Relaxed structures: Sn3Ir on amorphous HfO2

The learned potential PET-MAD made the oxide and the electrode by melting and quenching. DFT then relaxed the atoms toward forces of 0.1 eV/Å.

A periodic stack of oxide and electrode (Hf42Ir13O84Sn38), relaxed in r2SCAN:
177
Lattice="10.5 0 0 0 10.5 0 0 0 27.0057" pbc="T T T"
O 7.294 1.357 0.137
O 10.02 0.582 0.23
Hf 3.12 2.299 0.288
O 1.879 6.238 0.529
O 8.848 3.798 0.577
Hf 6.198 7.376 0.606
Hf 5.719 0.253 0.682
Hf 6.869 3.263 0.753
O 1.65 8.858 0.997
O 4.54 9.034 0.958
O 4.371 6.62 1.077
O 7.185 9.206 1.11
O 9.968 5.917 1.275
O 5.002 2.217 1.397
O 9.735 8.681 1.457
O 2.38 0.935 1.632
Hf 0.274 4.035 1.623
Hf 0.419 10.428 1.86
O 2.323 3.512 1.962
Hf 3.918 4.92 2.129
O 7.494 6.708 2.051
Hf 0.711 7.275 2.119
O 5.873 4.495 2.258
O 0.112 2.15 2.437
O 5.717 0.243 2.731
O 7.432 2.622 2.699
O 9.047 0.083 2.925
Hf 8.129 8.645 2.916
O 1.054 5.435 3.195
O 2.565 7.952 3.22
Hf 4.237 9.308 3.157
Hf 2.243 1.976 3.466
O 5.852 8.252 3.52
Hf 7.43 5.094 3.555
Hf 5.688 2.128 3.698
O 1.19 0.097 3.845
Hf 9.027 1.879 3.842
O 3.905 3.258 3.808
O 9.241 4.113 3.814
O 9.762 7.639 3.753
O 3.935 5.808 3.876
O 3.825 0.701 4.186
O 1.076 2.801 4.83
O 6.215 4.099 4.798
O 7.499 6.594 4.842
O 7.212 1.403 4.944
O 7.857 9.132 4.916
Hf 0.541 4.69 5.001
Hf 2.875 7.147 5.092
O 4.038 8.865 5.245
O 9.634 1 5.584
Hf 4.357 4.434 5.567
Hf 6.035 7.962 5.641
O 1.102 8.075 5.626
O 2.335 5.233 5.769
Hf 9.222 7.499 5.819
Hf 0.738 10.074 5.755
O 4.585 2.36 6.103
O 4.744 6.485 6.115
Hf 4.156 0.456 6.188
O 9.916 5.729 6.237
Hf 7.951 0.034 6.331
O 5.924 10.004 6.55
O 2.288 0.195 6.744
O 9.622 9.3 6.785
O 7.455 7.804 7.15
Sn 1.319 2.811 8.423
Sn 4.009 4.269 8.76
Sn 7.697 3.312 8.933
Sn 1.908 7.188 8.877
Sn 6.618 8.099 9.206
Sn 9.537 1.012 9.326
Sn 3.418 1.434 9.92
Sn 9.589 5.454 9.928
Sn 6.537 0.481 10.133
Ir 1.667 4.893 10.209
Sn 10.079 8.666 10.196
Sn 3.856 9.099 10.234
Ir 5.537 2.961 10.587
Ir 8.013 7.275 11.22
Ir 8.446 2.363 11.506
Sn 0.643 2.713 11.464
Sn 7.104 4.805 11.641
Sn 3.657 4.313 11.908
Sn 1.753 6.844 11.976
Ir 6.492 9.716 12.575
Sn 8.971 10.464 12.573
Sn 5.712 7.275 12.759
Ir 3.418 8.753 12.808
Sn 1.685 0.279 13.064
Sn 6.281 1.87 13.061
Sn 9.806 7.337 13.306
Sn 9.103 3.657 13.783
Ir 3.606 6.148 13.784
Ir 7.717 5.958 14.093
Sn 4.679 10.303 14.491
Sn 2.697 2.722 14.715
Ir 10.262 9.612 14.769
Sn 2.039 8.148 15
Sn 7.528 8.926 14.998
Sn 5.513 4.789 15.076
Ir 5.193 2.241 15.51
Sn 10.241 1.628 15.604
Sn 1.344 5.002 16.191
Ir 3.618 6.39 16.403
Sn 8.871 5.482 16.457
Sn 7.435 1.745 16.609
Ir 5.726 10.051 16.947
Sn 9.87 8.251 17.076
Sn 6.069 7.204 17.29
Sn 3.47 8.76 17.479
Ir 1.472 2.553 17.551
Sn 3.879 1.354 17.652
Sn 1.092 10.401 17.846
Sn 3.871 4.226 17.899
Sn 9.444 3.121 18.238
Sn 7.762 9.622 18.502
O 3.263 1.282 20.069
O 0.125 6.672 20.14
O 7.73 5.04 20.167
Hf 1.754 2.596 20.444
O 7.813 8.471 20.462
Hf 8.697 6.672 20.712
O 5.918 0.061 20.923
O 2.141 4.505 20.967
O 0.029 2.158 21.222
O 5.092 3.29 21.508
Hf 4.487 1.199 21.62
Hf 1.294 6.312 21.733
Hf 6.779 4.449 21.816
O 9.335 10.169 22.046
Hf 7.234 9.628 22.062
O 3.357 6.42 22.275
O 7.275 6.356 22.277
O 2.766 2.36 22.409
O 9.823 6.395 22.455
O 8.368 3.571 22.582
Hf 3.514 4.273 22.626
O 3.443 10.044 22.663
Hf 9.42 1.598 22.757
O 1.451 8.115 22.832
O 7.397 1.037 22.954
O 5.639 8.421 23.08
Hf 3.562 8.122 23.414
O 5.432 4.993 23.451
O 1.286 5.051 23.462
Hf 10.335 9.135 23.543
O 8.275 8.569 23.642
O 4.981 1.366 23.714
Hf 9.65 4.84 23.736
O 0.577 0.518 23.866
Hf 6.943 7.208 24.148
O 10.157 2.957 24.237
Hf 3.295 0.579 24.445
O 3.362 4.021 24.635
O 7.985 5.464 24.715
Hf 6.674 1.261 24.905
O 8.77 0.811 25.026
O 2.845 6.787 25.145
O 3.306 9.218 25.201
Hf 5.18 4.813 25.447
O 10.169 8.894 25.473
Hf 0.118 1.648 25.637
Hf 1.868 5.122 25.618
O 10.357 5.511 25.559
O 5.441 6.937 25.581
O 6.31 3.163 25.653
O 6.587 9.92 25.719
O 2.07 1.355 25.814
O 4.482 1.061 26.208
O 7.898 7.578 26.277
Hf 8.614 9.642 26.466
Hf 8.7 5.738 26.717
O 1.047 3.384 26.787
Hf 3.047 7.891 26.932
O 3.815 4.266 26.983
O 6.664 5.263 27.001

A periodic stack of oxide and electrode (Hf42Ir13O84Sn38), relaxed in r2SCAN:
177
Lattice="10.5 0 0 0 10.5 0 0 0 27.463" pbc="T T T"
O 5.136 3.802 0.114
O 7.351 5.557 0.319
Hf 0.921 0.4 0.491
O 9.091 7.521 0.53
Hf 4.142 5.603 0.607
O 2.804 7.306 0.624
O 7.057 9.23 0.562
O 9.215 0.381 0.657
Hf 7.677 3.723 0.992
Hf 0.667 7.263 0.971
O 5.252 1.256 1.224
Hf 3.589 2.68 1.165
Hf 7.211 7.364 1.205
O 1.591 3.181 1.705
O 9.554 3.468 1.716
O 2.23 9.818 1.792
O 5.239 7.066 1.899
Hf 3.908 8.794 1.876
O 3.848 4.505 2.261
O 0.396 5.819 2.42
O 0.508 0.776 2.468
Hf 9.005 0.969 2.648
O 7.385 2.332 2.581
O 10.437 8.354 2.556
O 6.951 4.859 2.827
O 3.815 2.073 3.078
O 7.82 7.449 3.124
Hf 5.714 1.204 3.239
O 7.426 10.355 3.181
O 4.675 9.929 3.294
Hf 0.47 3.815 3.376
O 2.9 8.086 3.556
Hf 1.126 9.615 3.603
Hf 9.74 6.892 3.922
Hf 6.093 6.347 4.072
O 9.47 2.396 4.185
Hf 3.56 3.775 4.263
Hf 7.751 3.728 4.402
O 9.463 4.929 4.379
O 1.866 5.014 4.444
O 9.68 10.303 4.412
O 5.699 2.919 4.54
O 1.748 2.624 4.606
O 4.306 5.713 4.64
O 0.75 7.758 4.927
Hf 2.557 6.849 5.04
O 5.897 8.18 4.999
Hf 7.627 9.278 4.952
O 2.338 10.409 5.036
O 5.981 0.365 5.235
Hf 4.237 9.545 5.38
O 6.996 5.315 5.469
O 8.629 7.593 5.556
Hf 9.289 1.211 5.98
O 7.686 2.493 6.099
Hf 2.278 1.576 6.247
O 3.805 3.032 6.207
O 3.459 8.011 6.325
Hf 5.581 1.997 6.45
O 8.172 10.239 6.567
O 4.062 0.571 6.773
O 0.445 1.428 6.941
Sn 8.084 6.409 7.275
Sn 6.254 3.411 9.128
Sn 6.694 8.222 9.4
Sn 5.54 0.544 9.731
Sn 2.048 2.36 9.674
Sn 3.341 4.953 9.879
Sn 8.963 2.838 10.047
Sn 9.794 6.385 10.204
Sn 2.326 9.925 10.386
Sn 8.777 10.134 10.363
Sn 6.267 5.765 10.825
Ir 4.527 2.676 11.121
Ir 0.359 4.13 11.318
Ir 0.299 1.168 11.365
Ir 0.31 8.711 11.379
Ir 7.2 1.735 11.785
Ir 6.49 9.436 11.905
Sn 1.778 6.633 12.004
Sn 4.193 0.314 12.484
Ir 4.169 5.391 12.492
Sn 2.368 2.929 12.755
Sn 8.662 8.163 12.923
Sn 4.942 7.777 13.097
Sn 9.405 2.503 13.187
Sn 5.985 3.584 13.261
Sn 9.245 5.394 13.319
Sn 0.692 10.179 13.605
Sn 7.336 0.209 13.994
Ir 1.342 5.113 14.077
Ir 2.829 0.907 14.749
Sn 3.62 5.779 15.111
Ir 9.28 9.218 15.398
Ir 9.748 3.829 15.524
Sn 5.047 2.106 15.617
Sn 0.38 7.044 15.702
Sn 4.257 9.343 15.728
Sn 1.794 3.083 15.957
Sn 7.097 7.752 16.157
Ir 6.631 0.054 16.485
Sn 9.034 1.442 16.46
Sn 1.178 10.263 16.699
Sn 7.65 4.573 16.9
Ir 4.577 7.059 17.172
Sn 4.168 4.399 17.719
Sn 0.198 4.88 17.893
Sn 2.184 7.708 18.064
Sn 8.605 9.415 18.17
Sn 6.319 2.132 18.292
Sn 5.495 9.316 18.697
Sn 6.691 6.426 18.914
Sn 9.407 1.524 19.958
O 0.635 0.296 20.701
O 3.346 5.224 20.727
O 3.915 1.683 20.949
O 0.309 6.652 20.94
Hf 1.454 4.998 20.957
O 8.955 8.483 21.239
Hf 0.534 8.801 21.388
O 7.941 1.139 21.539
O 1.187 3.014 21.483
Hf 5.068 5.586 21.64
O 6.104 3.699 21.741
Hf 2.198 1.195 21.8
O 4.896 7.588 21.827
Hf 5.624 1.681 22.014
O 9.422 4.486 22.11
O 2.39 9.487 22.108
O 6.046 10.173 22.324
Hf 9.152 6.608 22.445
Hf 8.155 9.78 22.497
O 7.043 5.902 22.6
Hf 4.349 9.204 22.721
O 1.701 5.055 23.024
O 10.122 9.961 23.043
O 0.293 7.638 23.112
Hf 7.642 3.998 23.208
O 3.92 0.863 23.283
Hf 0.37 3.493 23.458
O 7.653 8.111 23.51
O 4.448 5.633 23.567
O 1.507 1.778 23.705
O 6.415 2.394 23.863
O 9.104 2.68 24.168
O 9.054 5.574 24.25
Hf 6.222 6.848 24.405
O 4.816 8.436 24.522
Hf 0.576 8.928 24.65
Hf 2.744 5.252 24.815
O 3.727 3.356 25.016
O 6.731 4.784 24.986
Hf 2.982 1.352 25.099
O 2.021 7.174 25.159
O 2.458 9.831 25.198
O 1.073 4.06 25.268
O 9.666 7.85 25.494
Hf 5.627 3.164 25.603
O 10.066 10.497 25.597
O 7.589 0.071 25.781
O 4.905 1.185 25.774
Hf 8.948 1.751 25.942
O 4.457 6.354 26.113
O 7.218 7.389 26.081
Hf 3.477 8.2 26.063
Hf 8.813 5.984 26.192
O 9.007 3.892 26.712
Hf 8.827 9.21 26.738
O 0.239 2.03 26.847
O 7.129 2.246 26.975
Hf 6.026 0.265 27.123
O 0.172 5.856 27.1
O 2.646 1.421 27.245
O 2.621 4.595 27.254
O 0.662 9.015 27.289
Hf 0.62 3.902 27.444
O 4.481 9.352 27.429

A periodic stack of oxide and electrode (Hf42Ir13O84Sn38), relaxed in r2SCAN:
177
Lattice="10.5 0 0 0 10.5 0 0 0 27.2614" pbc="T T T"
Hf 6.375 1.424 0.033
Hf 9.032 9.166 0.117
Hf 6.228 6.23 0.179
O 0.092 7.928 0.438
O 2.688 10.466 0.487
O 2.242 5.284 0.816
O 2.748 2.621 0.91
O 5.25 10.226 0.883
O 7.801 0.326 1.148
O 7.811 5.306 1.072
O 2.533 7.812 1.109
O 7.566 8.121 1.058
O 4.857 4.94 1.238
O 10.194 4.539 1.358
O 5.043 7.561 1.41
O 0.408 1.858 1.49
O 5.457 2.182 1.768
O 10.03 9.779 1.94
Hf 1.341 3.626 2.056
Hf 3.581 6.359 2.24
Hf 3.649 0.666 2.274
Hf 9.228 1.037 2.436
Hf 6.603 9.298 2.396
Hf 0.887 8.369 2.49
Hf 8.685 5.034 2.913
O 2.987 4.436 3.006
Hf 4.993 3.651 3.082
O 9.936 6.824 3.066
O 2.108 10.086 3.159
O 9.014 2.987 3.33
O 6.693 4.73 3.373
O 4.905 10.057 3.402
O 2.193 7.004 3.541
O 3.397 2.082 3.637
O 7.905 10.371 3.655
O 0.729 4.115 4.038
O 6.427 8.06 3.961
O 4.506 5.822 4.099
O 10.183 0.871 4.268
O 0.385 8.773 4.494
O 8.39 5.767 4.824
O 5.477 2.681 4.87
Hf 2.267 5.351 4.861
Hf 6.267 6.235 5.043
Hf 10.175 2.671 5.088
Hf 9.832 7.15 5.12
Hf 1.396 10.389 5.192
Hf 5.196 9.363 5.347
Hf 8.529 10.299 5.632
O 1.488 1.914 5.705
O 3.404 10.451 5.745
Hf 3.595 2.174 5.755
O 0.798 6.114 5.933
O 3.138 4.058 6.004
O 8.516 8.389 5.954
O 6.567 0.026 6.112
O 8.49 2.19 6.059
O 5.253 7.595 6.178
Hf 6.582 2.886 6.522
O 6.425 4.789 6.476
O 10.395 10.377 6.638
O 4.865 2.216 7.38
Sn 3.88 8.257 8.568
Sn 9.95 10.183 8.89
Sn 4.697 5.599 9.169
Sn 0.328 6.945 9.186
Sn 6.782 10.072 9.243
Sn 7.865 6.172 9.273
Sn 8.041 3.046 9.352
Sn 4.764 1.846 9.615
Sn 1.616 4.192 9.939
Sn 2.052 0.812 10.134
Ir 6.003 7.783 10.295
Ir 10.333 2.236 10.515
Sn 2.273 8.338 11.079
Ir 4.12 3.989 11.185
Sn 8.495 8.194 11.396
Sn 8.389 0.775 11.504
Sn 9.359 4.594 11.487
Ir 0.268 6.816 12.077
Sn 4.931 6.359 12.231
Sn 5.132 9.56 12.249
Sn 6.617 3.541 12.309
Ir 2.609 10.393 12.77
Sn 2.142 5.015 12.882
Sn 0.86 1.891 12.975
Sn 4.176 1.977 13.043
Ir 6.793 0.989 13.54
Sn 0.418 9.073 13.642
Ir 2.692 7.567 13.659
Sn 7.429 8.955 14.05
Sn 9.664 5.87 14.412
Ir 5.148 7.648 14.538
Sn 8.764 2.25 14.827
Ir 0.757 3.768 14.914
Ir 5.607 3.017 15.002
Sn 6.359 5.429 15.207
Sn 3.368 9.729 15.302
Ir 9.325 10.188 15.46
Sn 2.099 6.259 15.892
Ir 8.082 7.314 16.032
Sn 5.87 0.614 16.117
Sn 3.213 3.278 16.061
Sn 1.019 0.925 16.404
Ir 8.661 4.35 16.441
Sn 10.451 8.184 16.943
Sn 5.356 7.667 17.23
Sn 6.261 3.404 17.679
Sn 0.497 4.179 17.666
Sn 7.723 9.558 17.763
Sn 8.957 1.841 17.907
Sn 3.559 5.251 18.277
Sn 7.717 6.011 18.388
O 1.06 7.215 20.349
O 3.627 9.103 20.561
Hf 1.665 9.021 20.773
O 1.711 0.773 20.896
O 3.926 3.388 20.878
O 5.258 0.79 20.997
O 10.063 2.96 20.984
O 7.091 8.508 21.044
O 5.221 6.466 21.242
O 10.242 9.654 21.234
O 9.146 5.737 21.327
O 7.176 3.49 21.39
O 8.388 0.844 21.482
Hf 3.404 1.613 21.52
Hf 7.137 6.529 21.504
Hf 3.811 5.111 21.724
Hf 5.22 9.258 21.696
Hf 10.375 1.223 21.803
Hf 6.671 1.724 22.093
Hf 0.426 6.484 22.057
Hf 8.918 3.902 22.315
Hf 8.576 9.363 22.392
O 1.94 5.187 22.55
O 1.815 8.277 22.644
O 3.684 0.13 22.952
O 9.785 7.728 23.147
O 6.643 10.249 23.062
O 2.546 2.503 23.169
O 7.425 5.337 23.268
O 4.684 4.837 23.411
O 7.331 7.785 23.417
O 5.258 2.301 23.484
O 10.3 2.456 23.474
O 4.723 8.373 23.468
O 9.421 0.102 23.722
O 10.134 5.083 23.654
O 7.77 2.752 23.911
Hf 2.914 9.071 24.121
Hf 1.288 3.8 24.202
Hf 6.141 4.132 24.46
Hf 8.715 6.589 24.515
Hf 3.805 1.438 24.645
Hf 6.401 9.07 24.821
O 2.056 0.223 25.076
Hf 9.025 1.53 25.093
O 4.535 10.076 25.462
O 2.204 5.101 25.558
O 7.253 0.289 25.743
O 2.465 2.64 25.678
O 8.308 8.261 25.673
O 7.58 5.322 25.787
O 2.626 7.947 25.79
O 10.399 3.035 25.913
O 5.134 5.076 26.048
O 5.001 2.469 26.112
O 10.105 5.987 26.055
O 5.585 7.822 26.222
O 10.056 0.35 26.519
O 7.92 2.665 26.823
Hf 3.552 4.062 26.82
Hf 1.401 6.662 26.781
Hf 1.388 1.226 26.877
Hf 9.094 4.389 26.921
Hf 4.031 8.841 27.213
